Relaxed surfaces of CsTi15N12O6 (P-31m)

Miller indices refer to the conventional cell with roughly a = 5.2 Å, c = 17.0 Å. A slab's termination, or an adsorbate's site, needn't be the most stable one. Unless it was free, the lattice is the bulk crystal's, which may come from another functional.

A (0001) slab (2 Cs, 24 N, 12 O and 30 Ti atoms), relaxed in r2SCAN:
68
Lattice="5.1782 0 0 0 8.9689 0 0 0 33.3085" pbc="T T F"
Cs 0.006 0 8.495
O 1.716 0 10.75
O 4.321 1.474 10.754
O 1.725 2.978 10.773
O 4.319 4.484 10.776
O 1.725 5.991 10.773
O 4.321 7.495 10.754
Ti 3.458 2.985 11.738
Ti 0.875 4.484 11.714
Ti 3.458 5.984 11.738
Ti 3.423 0 11.795
Ti 0.866 1.505 11.804
Ti 0.866 7.464 11.804
N 5.177 0 12.988
N 2.594 1.501 12.98
N 5.175 2.996 12.968
N 2.586 4.484 12.96
N 5.175 5.973 12.968
N 2.594 7.468 12.98
Ti 1.732 0 14.221
Ti 4.31 1.493 14.216
Ti 1.724 2.987 14.204
Ti 4.321 4.484 14.198
Ti 1.724 5.982 14.204
Ti 4.31 7.476 14.216
N 3.453 0 15.448
N 0.862 1.497 15.443
N 3.453 2.993 15.437
N 0.864 4.484 15.437
N 3.453 5.976 15.437
N 0.862 7.471 15.443
Ti 2.59 4.484 16.649
Ti 5.177 0 16.659
Ti 2.589 1.494 16.654
Ti 0 2.99 16.654
Ti 0 5.979 16.654
Ti 2.589 7.475 16.654
N 1.725 0 17.872
N 4.315 1.492 17.871
N 1.727 2.987 17.866
N 4.314 4.484 17.861
N 1.727 5.982 17.866
N 4.315 7.477 17.871
Ti 3.447 0 19.11
Ti 0.865 1.497 19.104
Ti 3.457 2.992 19.093
Ti 0.857 4.484 19.088
Ti 3.457 5.977 19.093
Ti 0.865 7.472 19.104
N 0.003 0 20.349
N 2.593 1.488 20.34
N 5.173 2.984 20.329
N 2.59 4.484 20.32
N 5.173 5.985 20.329
N 2.593 7.481 20.34
Ti 1.723 2.979 21.504
Ti 4.344 4.484 21.513
Ti 1.723 5.99 21.504
Ti 1.714 0 21.594
Ti 4.31 1.5 21.571
Ti 4.31 7.469 21.571
O 3.448 0 22.532
O 0.864 1.506 22.535
O 0.864 7.463 22.535
O 3.446 3.01 22.554
O 0.873 4.484 22.558
O 3.446 5.959 22.554
Cs 2.583 4.484 24.813

A (2-1-13) slab (5 Cs, 60 N, 30 O and 75 Ti atoms), relaxed in r2SCAN with the first 65 atoms held:
170
Lattice="8.9689 0 0 4.4845 18.6254 0 0 0 28.7324" pbc="T T F"
N 4.484 13.925 12.293
N 7.475 13.926 12.292
N 10.463 13.926 12.292
Ti 5.983 12.447 12.561
Ti 8.969 12.445 12.567
Ti 11.955 12.447 12.561
N 4.484 10.964 12.833
N 7.474 10.963 12.832
N 10.464 10.963 12.832
O 1.489 2.833 12.896
O 4.484 2.829 12.905
O 7.48 2.833 12.896
Ti 2.98 9.505 13.119
Ti 5.988 9.505 13.119
Ti 8.969 9.512 13.104
Cs 8.969 5.534 13.19
Ti 2.98 1.562 13.26
Ti 5.988 1.562 13.26
Ti 8.969 1.555 13.275
N 1.495 0.104 13.547
N 4.484 0.103 13.547
N 7.474 0.104 13.547
O 4.484 8.238 13.474
O 7.48 8.234 13.483
O 10.458 8.234 13.483
Ti 4.484 17.248 13.812
Ti 7.471 17.245 13.818
Ti 10.467 17.245 13.818
N 5.979 15.767 14.087
N 8.969 15.767 14.086
N 11.959 15.767 14.087
Ti 4.484 14.306 14.366
Ti 7.474 14.306 14.366
Ti 10.464 14.306 14.366
N 5.979 12.846 14.645
N 8.969 12.846 14.646
N 11.959 12.846 14.645
Ti 4.484 11.365 14.92
Ti 7.471 11.368 14.915
Ti 10.467 11.368 14.915
O 2.995 1.753 15.25
O 5.974 1.753 15.25
N 2.99 9.883 15.185
N 5.979 9.883 15.185
N 8.969 9.884 15.186
O 8.969 1.749 15.259
Cs 4.484 4.454 15.543
Ti 4.484 8.432 15.458
Ti 7.465 8.426 15.472
Ti 10.473 8.426 15.472
Ti 1.504 0.482 15.614
Ti 4.484 0.475 15.628
Ti 7.465 0.482 15.614
O 2.995 7.154 15.836
O 5.974 7.154 15.836
O 8.969 7.159 15.827
N 4.484 17.649 15.9
N 7.474 17.65 15.9
N 10.464 17.65 15.9
Ti 5.983 16.166 16.171
Ti 8.969 16.168 16.165
Ti 11.955 16.166 16.171
N 4.484 14.688 16.44
N 7.475 14.687 16.44
N 10.463 14.687 16.44
O 1.48 4.575 8.006
O 7.489 4.575 8.006
O 4.484 4.61 8.06
Ti 8.969 3.507 8.589
Ti 2.984 3.62 8.585
Ti 5.985 3.62 8.585
N 1.494 2.069 8.803
N 4.484 2.087 8.805
N 7.475 2.069 8.803
Cs 8.969 7.006 9.031
Ti 8.969 0.644 9.241
Ti 2.989 0.675 9.235
Ti 5.979 0.675 9.235
N 5.982 17.839 9.33
N 8.969 17.843 9.329
N 11.956 17.839 9.33
Ti 4.484 16.428 9.79
Ti 7.473 16.432 9.787
Ti 10.465 16.432 9.787
N 5.98 14.968 9.881
N 8.969 14.972 9.88
N 11.958 14.968 9.881
Ti 4.484 13.574 10.323
Ti 7.474 13.573 10.323
Ti 10.464 13.573 10.323
O 2.984 3.889 10.427
O 5.985 3.889 10.427
O 8.969 3.885 10.422
N 2.99 12.064 10.407
N 5.978 12.064 10.407
N 8.969 12.064 10.407
Ti 1.503 2.532 10.908
Ti 4.484 2.533 10.917
Ti 7.465 2.532 10.908
Cs 4.484 6.568 10.938
Ti 4.484 10.707 10.883
Ti 7.468 10.706 10.884
Ti 10.47 10.706 10.884
O 2.994 9.362 11.047
O 5.975 9.362 11.047
O 8.969 9.364 11.029
N 2.992 1.139 11.197
N 5.977 1.139 11.197
N 8.969 1.137 11.194
Ti 5.982 18.328 11.474
Ti 8.969 18.334 11.467
Ti 11.955 18.328 11.474
N 4.484 16.831 11.739
N 7.476 16.832 11.738
N 10.462 16.832 11.738
Ti 5.981 15.367 12.034
Ti 8.969 15.365 12.033
Ti 11.956 15.367 12.034
Ti 5.978 13.249 16.7
Ti 11.96 13.249 16.7
Ti 8.969 13.251 16.7
N 4.484 11.783 16.993
N 7.476 11.786 16.992
N 10.462 11.786 16.992
Ti 2.984 10.29 17.255
Ti 5.985 10.29 17.255
Ti 8.969 10.285 17.262
N 7.472 8.85 17.54
N 10.466 8.85 17.54
N 4.484 8.851 17.544
O 4.484 0.589 17.647
O 1.481 0.606 17.663
O 7.488 0.606 17.663
Ti 2.984 7.443 17.83
Ti 5.985 7.443 17.83
Ti 8.969 7.457 17.82
Ti 4.484 17.897 17.85
Ti 7.473 17.924 17.851
Ti 10.464 17.924 17.851
Cs 8.969 3.328 18.096
O 1.498 6.12 18.334
O 4.484 6.125 18.334
O 7.471 6.12 18.334
N 5.98 16.547 18.321
N 8.969 16.549 18.316
N 11.957 16.547 18.321
Ti 4.484 15.038 18.41
Ti 7.472 15.043 18.41
Ti 10.465 15.043 18.41
N 8.969 13.648 18.848
Ti 4.484 12.192 18.942
Ti 7.476 12.189 18.944
Ti 10.462 12.189 18.944
N 5.981 13.645 18.852
N 11.957 13.645 18.852
N 2.989 10.776 19.395
N 5.98 10.776 19.395
N 8.969 10.78 19.401
Ti 4.484 9.33 19.492
Ti 7.474 9.33 19.495
Ti 10.464 9.33 19.495
N 2.995 7.945 19.896
N 5.973 7.945 19.896
N 8.969 7.923 19.943
Ti 4.484 6.39 20.18
Ti 7.482 6.4 20.175
Ti 10.456 6.4 20.175
O 8.969 5.402 20.686
O 2.983 5.527 20.838
O 5.986 5.527 20.838

A (2-1-12) slab (5 Cs, 60 N, 30 O and 75 Ti atoms), relaxed in r2SCAN:
170
Lattice="8.9689 0 0 0 17.7027 0 0 0 31.0983" pbc="T T F"
O 1.503 4.971 8.14
O 7.466 4.971 8.14
O 4.484 5.124 8.303
Ti 0 4.17 8.881
Ti 2.995 4.158 8.89
Ti 5.974 4.158 8.89
N 1.488 2.665 9.334
N 4.484 2.68 9.278
N 7.481 2.665 9.334
Ti 0 1.337 9.908
Ti 2.99 1.338 9.902
Ti 5.979 1.338 9.902
N 1.495 17.619 10.167
N 4.484 17.613 10.159
N 7.474 17.619 10.167
O 0 4.65 10.683
O 2.984 4.658 10.692
O 5.985 4.658 10.692
Cs 4.484 7.222 10.669
Ti 0 16.267 10.776
Ti 2.991 16.272 10.772
Ti 5.978 16.272 10.772
N 1.496 14.839 11.021
N 4.484 14.84 11.024
N 7.473 14.839 11.021
Ti 1.501 3.389 11.339
Ti 4.484 3.369 11.345
Ti 7.468 3.389 11.339
Ti 0 13.502 11.616
Ti 2.989 13.507 11.615
Ti 5.98 13.507 11.615
N 0 2.032 11.791
N 2.985 2.029 11.789
N 5.984 2.029 11.789
N 1.492 12.019 11.864
N 4.484 12.022 11.859
N 7.476 12.019 11.864
Ti 1.498 0.64 12.247
Ti 4.484 0.645 12.234
Ti 7.471 0.64 12.247
Ti 0 10.736 12.486
Ti 2.983 10.741 12.489
Ti 5.986 10.741 12.489
N 0 16.893 12.669
N 2.993 16.889 12.668
N 5.976 16.889 12.668
O 1.489 9.416 12.802
O 4.484 9.418 12.778
O 7.48 9.416 12.802
Cs 0 6.612 13.037
Ti 1.492 15.471 13.119
Ti 4.484 15.464 13.121
Ti 7.477 15.471 13.119
O 1.486 3.921 13.284
O 4.484 3.918 13.278
O 7.482 3.921 13.284
N 0 14.066 13.539
N 2.992 14.072 13.538
N 5.977 14.072 13.538
Ti 0 2.681 13.797
Ti 2.985 2.682 13.766
Ti 5.984 2.682 13.766
Ti 4.484 12.64 13.969
Ti 1.505 12.651 13.964
Ti 7.464 12.651 13.964
N 1.494 1.276 14.279
N 4.484 1.274 14.275
N 7.475 1.276 14.279
N 0 11.202 14.399
N 2.987 11.2 14.407
N 5.982 11.2 14.407
Ti 0 17.522 14.692
Ti 2.987 17.533 14.695
Ti 5.982 17.533 14.695
Ti 1.52 9.735 14.813
Ti 7.449 9.735 14.813
Ti 4.484 9.754 14.788
N 1.495 16.099 15.114
N 4.484 16.098 15.114
N 7.474 16.099 15.114
O 2.993 8.543 15.327
O 5.976 8.543 15.327
O 0 8.559 15.316
Cs 4.484 5.822 15.549
Ti 0 14.673 15.549
Ti 2.983 14.673 15.549
Ti 5.985 14.673 15.549
O 0 3.085 15.782
O 2.993 3.101 15.771
O 5.976 3.101 15.771
N 1.495 13.248 15.984
N 4.484 13.249 15.984
N 7.474 13.248 15.984
Ti 1.52 1.909 16.286
Ti 4.484 1.89 16.31
Ti 7.449 1.909 16.286
Ti 0 11.825 16.406
Ti 2.987 11.814 16.404
Ti 5.982 11.814 16.404
N 0 0.442 16.699
N 2.987 0.444 16.691
N 5.982 0.444 16.691
N 1.494 10.368 16.82
N 4.484 10.37 16.823
N 7.475 10.368 16.82
Ti 1.505 16.696 17.134
Ti 4.484 16.707 17.129
Ti 7.464 16.696 17.134
Ti 0 8.963 17.301
Ti 2.985 8.963 17.332
Ti 5.984 8.963 17.332
N 0 15.281 17.559
N 2.992 15.275 17.56
N 5.977 15.275 17.56
O 1.486 7.723 17.814
O 4.484 7.726 17.821
O 7.482 7.723 17.814
Ti 1.492 13.876 17.98
Ti 4.484 13.883 17.977
Ti 7.477 13.876 17.98
Cs 0 5.032 18.061
O 1.489 2.228 18.297
O 4.484 2.227 18.32
O 7.48 2.228 18.297
N 0 12.454 18.429
N 2.993 12.458 18.43
N 5.976 12.458 18.43
Ti 0 0.908 18.612
Ti 2.983 0.903 18.61
Ti 5.986 0.903 18.61
Ti 1.498 11.004 18.852
Ti 4.484 10.999 18.864
Ti 7.471 11.004 18.852
N 1.492 17.328 19.234
N 4.484 17.325 19.239
N 7.476 17.328 19.234
N 0 9.612 19.307
N 2.985 9.615 19.309
N 5.984 9.615 19.309
Ti 0 15.844 19.482
Ti 2.989 15.84 19.484
Ti 5.98 15.84 19.484
Ti 1.501 8.255 19.759
Ti 4.484 8.276 19.753
Ti 7.468 8.255 19.759
N 1.496 14.508 20.077
N 4.484 14.507 20.074
N 7.473 14.508 20.077
Ti 0 13.08 20.322
Ti 2.991 13.075 20.326
Ti 5.978 13.075 20.326
Cs 4.484 4.422 20.429
O 0 6.994 20.416
O 2.984 6.986 20.406
O 5.985 6.986 20.406
N 1.495 11.728 20.931
N 4.484 11.733 20.939
N 7.474 11.728 20.931
Ti 0 10.307 21.191
Ti 2.99 10.306 21.197
Ti 5.979 10.306 21.197
N 1.488 8.979 21.764
N 4.484 8.964 21.821
N 7.481 8.979 21.764
Ti 0 7.474 22.217
Ti 2.995 7.486 22.208
Ti 5.974 7.486 22.208
O 4.484 6.52 22.795
O 1.503 6.673 22.958
O 7.466 6.673 22.958
